Relaxed point defects in Nb5N6 (P63/mcm)

Each is one defect in a periodic cell, named by the atoms that it adds and removes. Nearby atoms may have rearranged, and its site needn't be the most stable one. Unless it was free, the lattice is the bulk crystal's, which may come from another functional.

Cd in place of one Nb atom (CdN48Nb39), relaxed in r2SCAN:
88
Lattice="0 0 10.4047 10.4206 0 0 -5.2103 9.0245 0" pbc="T T T"
Nb 2.546 1.54 0.001
Nb 7.88 1.541 -0.001
Cd 0.003 3.011 0.002
Nb 5.212 2.984 0.003
Nb 5.213 6.018 0.001
Nb -2.581 7.534 0.002
Nb 2.586 7.535 0.002
N 3.434 0.001 1.27
N 8.644 0.006 1.269
N 0.97 1.492 1.343
N 6.102 1.544 1.27
N 8.626 2.93 1.342
N 3.494 2.972 1.269
N 6.03 4.511 1.266
N 0.833 4.607 1.343
N -1.709 6.052 1.269
N 3.499 6.064 1.266
N -4.311 7.479 1.266
N 0.894 7.485 1.27
Nb 6.9 0.007 2.606
Nb -0.836 1.457 2.619
Nb 4.365 1.46 2.606
Nb 6.946 3.046 2.625
Nb 1.767 3.06 2.619
Nb -0.922 4.513 2.619
Nb 4.294 4.515 2.604
Nb -3.446 5.973 2.604
Nb 1.773 6.003 2.625
Nb -0.836 7.563 2.606
Nb 4.371 7.566 2.604
Nb -3.5 9.005 2.625
N 8.648 0 3.94
N 0.896 1.53 3.938
N 6.09 1.537 3.943
N 3.498 2.976 3.94
N 8.696 2.977 3.938
N 0.838 4.522 3.939
N 6.03 4.517 3.938
N -1.716 6.053 3.94
N 3.505 6.061 3.938
N -4.316 7.476 3.938
N 0.894 7.499 3.943
N -1.765 9.018 3.944
Nb 2.596 1.513 5.204
Nb 7.83 1.513 5.203
Nb 0.002 3.009 5.203
Nb 5.213 3.001 5.204
Nb 0.003 6.004 5.202
Nb 5.213 6.018 5.204
Nb -2.595 7.526 5.203
Nb 2.601 7.526 5.202
N 1.779 0 6.467
N 4.336 1.537 6.463
N 9.531 1.53 6.469
N 1.73 2.977 6.468
N 6.929 2.976 6.466
N -0.832 4.523 6.468
N 4.396 4.518 6.469
N -3.5 6.061 6.469
N 1.721 6.053 6.467
N -0.888 7.499 6.463
N 4.322 7.475 6.469
N 1.772 9.018 6.463
Nb 3.526 0.007 7.801
Nb 0.842 1.457 7.787
Nb 6.061 1.46 7.801
Nb 3.481 3.046 7.782
Nb -1.762 3.06 7.787
Nb 0.929 4.513 7.787
Nb 6.133 4.515 7.803
Nb -1.767 6.004 7.782
Nb 3.452 5.973 7.803
Nb -4.365 7.566 7.803
Nb 0.843 7.563 7.802
Nb 3.506 9.004 7.782
N 1.782 0.006 9.138
N 6.993 0 9.136
N 4.324 1.544 9.137
N 9.457 1.493 9.064
N 1.8 2.93 9.064
N 6.932 2.971 9.138
N 4.397 4.51 9.141
N -0.828 4.605 9.064
N -3.493 6.064 9.141
N 1.716 6.052 9.138
N -0.888 7.486 9.136
N 4.317 7.479 9.141
Nb 0.002 5.947 10.403

Cd in place of one N atom (CdN47Nb40), relaxed in r2SCAN:
88
Lattice="0 0 10.4047 10.4206 0 0 -5.2103 9.0245 0" pbc="T T T"
Nb 7.864 1.517 0.022
Nb 5.229 3.005 0.046
Nb 0.018 6.023 0.045
Nb 2.652 7.51 0.021
N 3.488 0.002 1.258
N 8.677 0.002 1.28
N 0.917 1.54 1.251
N 6.131 1.539 1.284
N -1.688 2.977 1.285
N 3.525 2.958 1.273
N 0.869 4.508 1.256
N 6.079 4.52 1.257
N -1.685 6.07 1.273
N 3.523 6.051 1.285
N -4.293 7.487 1.251
N 0.92 7.49 1.284
Nb 1.734 0.002 2.552
Nb 6.946 0.002 2.614
Nb -0.813 1.475 2.592
Nb 4.403 1.46 2.608
Nb 1.801 3.046 2.579
Nb 7.005 3.051 2.605
Nb -0.873 4.515 2.591
Nb 4.337 4.513 2.591
Nb -3.409 5.982 2.579
Nb 1.795 5.977 2.604
Nb -0.807 7.568 2.608
Nb 4.397 7.553 2.592
N 3.463 0.002 3.906
N 6.12 1.548 3.944
N 0.927 1.59 3.9
N -1.685 2.982 3.947
N 3.535 2.954 3.924
N 0.889 4.523 3.883
N 6.099 4.505 3.884
N 3.525 6.045 3.947
N -1.675 6.073 3.924
N -4.284 7.438 3.9
N 0.91 7.48 3.944
N 8.675 0.002 3.971
Nb 7.771 1.559 5.203
Nb 5.178 3.076 5.205
Nb 0.033 3.177 5.215
Nb -0.032 5.949 5.205
Nb 5.244 5.852 5.216
Nb 2.56 7.469 5.201
Nb 2.674 1.45 5.271
Nb -2.536 7.577 5.271
Cd 0.323 0.002 5.499
N 7.022 0.002 6.488
N 4.356 1.549 6.499
N 9.481 1.609 6.499
N 1.692 2.961 6.506
N 6.928 2.976 6.493
N -0.862 4.518 6.545
N 4.349 4.509 6.544
N 1.717 6.052 6.492
N 6.903 6.066 6.506
N 4.271 7.419 6.499
N -0.854 7.478 6.499
Nb 3.569 0.002 7.754
Nb 6.071 1.463 7.828
Nb 3.461 3.046 7.826
Nb 8.65 3.057 7.845
Nb 0.924 4.527 7.833
Nb 6.134 4.501 7.833
Nb -1.75 5.982 7.826
Nb 3.44 5.971 7.845
Nb 0.861 7.565 7.827
Nb 8.718 0.001 7.862
Nb 0.828 1.528 7.907
Nb 6.038 7.501 7.907
N 1.789 0.002 9.072
N 4.34 1.553 9.149
N -0.87 7.475 9.149
N 6.997 0.002 9.168
N 9.508 1.515 9.163
N 1.766 3.014 9.172
N 6.938 2.963 9.166
N -0.821 4.525 9.174
N 4.39 4.503 9.174
N -3.444 6.014 9.172
N 1.727 6.065 9.165
N 4.298 7.513 9.163
Nb 2.633 1.473 10.367
Nb 0.029 2.999 10.382
Nb 5.239 6.03 10.382
Nb -2.577 7.555 10.367
